Relaxed structures: Fm-3m TiN(100) on Pmc21 AlGaN2(010) [wurtzite (10-10)]

7 cells of TiN(100) on 4 of AlGaN2(010), with [011] along [100]; the film is strained by +5.0% and −2.9% in the plane and −0.3% along its normal. The learned potential PET-MAD placed the film on the substrate, for up to three pairs of terminations. DFT then relaxed up to 6 Å on each side of the interface, with the rest of the substrate held and the rest of the film rigid, and the same atoms of each slab alone.

The interface (32 Al, 32 Ga, 106 N and 42 Ti atoms), relaxed in r2SCAN+rVV10:
212
Lattice="3.1415 0 0 0 20.351 0 0 0 46.08" pbc="T T F"
N 0 1.965 6.702
N 0 7.053 6.702
N 0 12.14 6.702
N 0 17.228 6.702
Ga 3.141 0.17 6.916
Ga 3.141 5.258 6.916
Ga 3.141 10.345 6.916
Ga 3.141 15.433 6.916
Al 1.572 2.531 7.465
Al 1.572 7.619 7.465
Al 1.572 12.707 7.465
Al 1.572 17.794 7.465
N 1.571 4.422 7.571
N 1.571 9.51 7.571
N 1.571 14.598 7.571
N 1.571 19.685 7.571
N 1.57 1.895 9.307
N 1.57 6.983 9.307
N 1.57 12.07 9.307
N 1.57 17.158 9.307
Al 1.571 0.012 9.391
Al 1.571 5.1 9.391
Al 1.571 10.187 9.391
Al 1.571 15.275 9.391
Ga 3.141 2.53 10.234
N 3.141 4.499 10.216
Ga 3.141 7.618 10.234
N 3.141 9.587 10.216
Ga 3.141 12.706 10.234
N 3.141 14.674 10.216
Ga 3.141 17.794 10.234
N 3.141 19.762 10.216
Ga 0 0.002 12.074
N 0 1.963 12.103
Ga 0 5.09 12.074
N 0 7.051 12.103
Ga 0 10.178 12.074
N 0 12.139 12.103
Ga 0 15.265 12.074
N 0 17.227 12.103
Al 1.571 2.544 12.975
N 1.571 4.433 13.012
Al 1.571 7.632 12.975
N 1.571 9.52 13.012
Al 1.571 12.719 12.975
N 1.571 14.608 13.012
Al 1.571 17.807 12.975
N 1.571 19.696 13.012
N 1.571 1.889 14.74
N 1.571 6.976 14.74
N 1.571 12.064 14.74
N 1.571 17.152 14.74
Al 1.571 0 14.777
Al 1.571 5.088 14.777
Al 1.571 10.176 14.777
Al 1.571 15.263 14.777
N 0 4.507 15.649
N 0 9.595 15.649
N 0 14.683 15.649
N 0 19.77 15.649
Ga 0 2.546 15.679
Ga 0 7.634 15.679
Ga 0 12.721 15.679
Ga 0 17.809 15.679
Ga 0 0.002 17.509
N 0 1.963 17.538
Ga 0 5.09 17.509
N 0 7.051 17.538
Ga 0 10.178 17.509
N 0 12.139 17.538
Ga 0 15.265 17.509
N 0 17.227 17.538
Al 1.571 2.544 18.41
N 1.571 4.433 18.448
Al 1.571 7.632 18.41
N 1.571 9.52 18.448
Al 1.571 12.719 18.41
N 1.571 14.608 18.448
Al 1.571 17.807 18.41
N 1.571 19.696 18.448
Al 1.571 0 20.213
N 1.571 1.889 20.175
Al 1.571 5.088 20.213
N 1.571 6.976 20.175
Al 1.571 10.176 20.213
N 1.571 12.064 20.175
Al 1.571 15.263 20.213
N 1.571 17.152 20.175
Ga 0 2.546 21.114
N 0 4.507 21.085
Ga 0 7.634 21.114
N 0 9.595 21.085
Ga 0 12.721 21.114
N 0 14.683 21.085
Ga 0 17.809 21.114
N 0 19.77 21.085
N 0 1.959 22.913
Ga 0 15.262 22.946
N 0 17.225 22.94
Ga 0 0.003 22.957
Ga 0 5.104 22.964
N 0 7.056 22.987
Ga 0 10.149 22.983
N 0 12.114 22.964
Al 1.571 2.589 23.709
Al 1.571 12.7 23.831
Al 1.571 17.812 23.791
N 1.57 4.452 23.904
Al 1.571 7.602 23.873
N 1.571 14.591 23.883
N 1.571 19.695 23.927
N 1.571 9.498 23.961
N 1.571 1.91 25.383
N 1.571 17.141 25.496
N 1.571 12.074 25.603
Al 1.571 0.077 25.691
N 1.57 6.825 25.657
Al 1.571 15.269 25.652
Al 1.57 4.887 25.8
Al 1.57 10.175 25.772
Ga 0 2.33 26.295
Ga 0 7.59 26.472
Ga 0 12.785 26.539
Ga 0 17.602 26.531
N 3.141 9.503 26.611
N 0 14.796 26.585
N 0 0.052 26.722
N 3.141 4.222 26.657
Ti 0 0.502 28.625
Ti 3.141 9.283 28.712
Ti 0.001 15.047 28.651
N 1.57 2.051 28.774
Ti 3.14 3.605 28.776
N 1.57 7.864 28.92
N 1.57 10.758 28.936
N 1.57 16.49 28.949
N 1.57 5.006 28.971
Ti 3.14 6.421 29.03
N 1.57 13.644 28.983
Ti 3.139 17.986 29.017
N 1.57 19.431 28.971
Ti 3.138 12.141 29.053
N 3.141 0.584 30.936
Ti 1.57 2.035 30.909
N 3.141 3.479 30.924
Ti 1.57 4.902 31.027
N 3.141 6.416 31.002
Ti 1.57 7.899 31.011
N 3.14 9.295 30.985
N 3.14 12.203 31.035
Ti 1.569 13.666 31.02
N 3.141 15.098 31.008
Ti 1.57 16.521 31.01
N 3.141 18.007 31.029
Ti 1.57 19.495 31.016
Ti 1.569 10.713 31.051
Ti 3.141 0.579 33.08
N 1.57 2.028 33.083
Ti 3.141 3.488 33.066
N 1.57 4.938 33.127
Ti 3.141 6.379 33.107
N 1.57 7.847 33.123
Ti 3.141 9.32 33.11
N 1.57 10.748 33.141
Ti 3.141 12.202 33.118
N 1.57 13.664 33.14
Ti 0 15.111 33.12
N 1.57 16.557 33.133
Ti 3.141 18.027 33.097
N 1.57 19.486 33.128
N 0.001 0.578 35.2
Ti 1.569 2.033 35.224
N 0.001 3.486 35.2
Ti 1.569 4.94 35.224
N 0.001 6.393 35.2
Ti 1.569 7.847 35.224
N 0.001 9.3 35.2
Ti 1.569 10.755 35.224
N 0.001 12.207 35.2
Ti 1.569 13.662 35.224
N 0.001 15.115 35.2
Ti 1.569 16.569 35.224
N 0.001 18.022 35.2
Ti 1.569 19.477 35.224
Ti 3.141 0.578 37.299
N 1.572 2.031 37.318
Ti 3.141 3.485 37.299
N 1.572 4.939 37.318
Ti 3.141 6.392 37.299
N 1.572 7.846 37.318
Ti 3.141 9.3 37.299
N 1.572 10.753 37.318
Ti 3.141 12.207 37.299
N 1.572 13.661 37.318
Ti 3.141 15.114 37.299
N 1.572 16.568 37.318
Ti 3.141 18.021 37.299
N 1.572 19.475 37.318
Ti 1.572 2.031 39.287
Ti 1.572 4.938 39.287
Ti 1.572 7.846 39.287
Ti 1.572 10.753 39.287
Ti 1.572 13.66 39.287
Ti 1.572 16.567 39.287
Ti 1.572 19.475 39.287
N 0.004 0.579 39.454
N 0.004 3.486 39.454
N 0.004 6.393 39.454
N 0.004 9.301 39.454
N 0.004 12.208 39.454
N 0.004 15.115 39.454
N 0.004 18.022 39.454

The strained slab of Fm-3m TiN(100) alone (42 N and 42 Ti atoms), relaxed in r2SCAN+rVV10:
84
Lattice="3.1415 0 0 0 20.351 0 0 0 24" pbc="T T F"
N 1.567 2.031 6.714
N 1.567 4.938 6.714
N 1.567 7.846 6.714
N 1.567 10.753 6.714
N 1.567 13.66 6.714
N 1.567 16.568 6.714
N 1.567 19.475 6.714
Ti 3.137 0.577 6.874
Ti 3.137 3.485 6.874
Ti 3.137 6.392 6.874
Ti 3.137 9.299 6.874
Ti 3.137 12.207 6.874
Ti 3.137 15.114 6.874
Ti 3.137 18.021 6.874
N 3.137 0.578 8.838
N 3.137 3.485 8.838
N 3.137 6.392 8.838
N 3.138 9.299 8.838
N 3.138 12.207 8.838
N 3.137 15.114 8.838
N 3.137 18.021 8.838
Ti 1.567 2.031 8.879
Ti 1.567 4.939 8.879
Ti 1.567 7.846 8.878
Ti 1.567 10.753 8.879
Ti 1.567 13.66 8.878
Ti 1.567 16.568 8.878
Ti 1.567 19.475 8.878
Ti 3.138 0.578 10.93
Ti 3.138 3.485 10.93
Ti 3.138 6.392 10.93
Ti 3.137 9.299 10.93
Ti 3.138 12.207 10.93
Ti 3.137 15.114 10.93
Ti 3.138 18.021 10.93
N 1.567 2.031 10.978
N 1.567 4.939 10.978
N 1.567 7.846 10.978
N 1.567 10.753 10.978
N 1.567 13.66 10.978
N 1.567 16.568 10.978
N 1.567 19.475 10.978
N 3.139 0.578 13.04
N 3.139 3.485 13.04
N 3.139 6.392 13.04
N 3.139 9.299 13.04
N 3.139 12.207 13.04
N 3.139 15.114 13.04
N 3.139 18.021 13.04
Ti 1.565 2.032 13.064
Ti 1.565 4.939 13.064
Ti 1.565 7.847 13.064
Ti 1.565 10.754 13.064
Ti 1.565 13.661 13.064
Ti 1.565 16.569 13.064
Ti 1.565 19.476 13.064
Ti 3.137 0.577 15.14
Ti 3.137 3.484 15.14
Ti 3.137 6.392 15.14
Ti 3.137 9.299 15.14
Ti 3.137 12.206 15.14
Ti 3.137 15.114 15.14
Ti 3.137 18.021 15.14
N 1.569 2.031 15.158
N 1.569 4.938 15.158
N 1.569 7.845 15.158
N 1.569 10.753 15.158
N 1.569 13.66 15.158
N 1.569 16.567 15.158
N 1.569 19.474 15.158
Ti 1.569 2.03 17.128
Ti 1.569 4.938 17.128
Ti 1.569 7.845 17.128
Ti 1.569 10.752 17.128
Ti 1.569 13.659 17.128
Ti 1.569 16.567 17.128
Ti 1.569 19.474 17.128
N 0 0.578 17.294
N 0 3.485 17.294
N 0 6.393 17.294
N 0 9.3 17.294
N 0 12.207 17.294
N 0 15.114 17.294
N 0 18.022 17.294
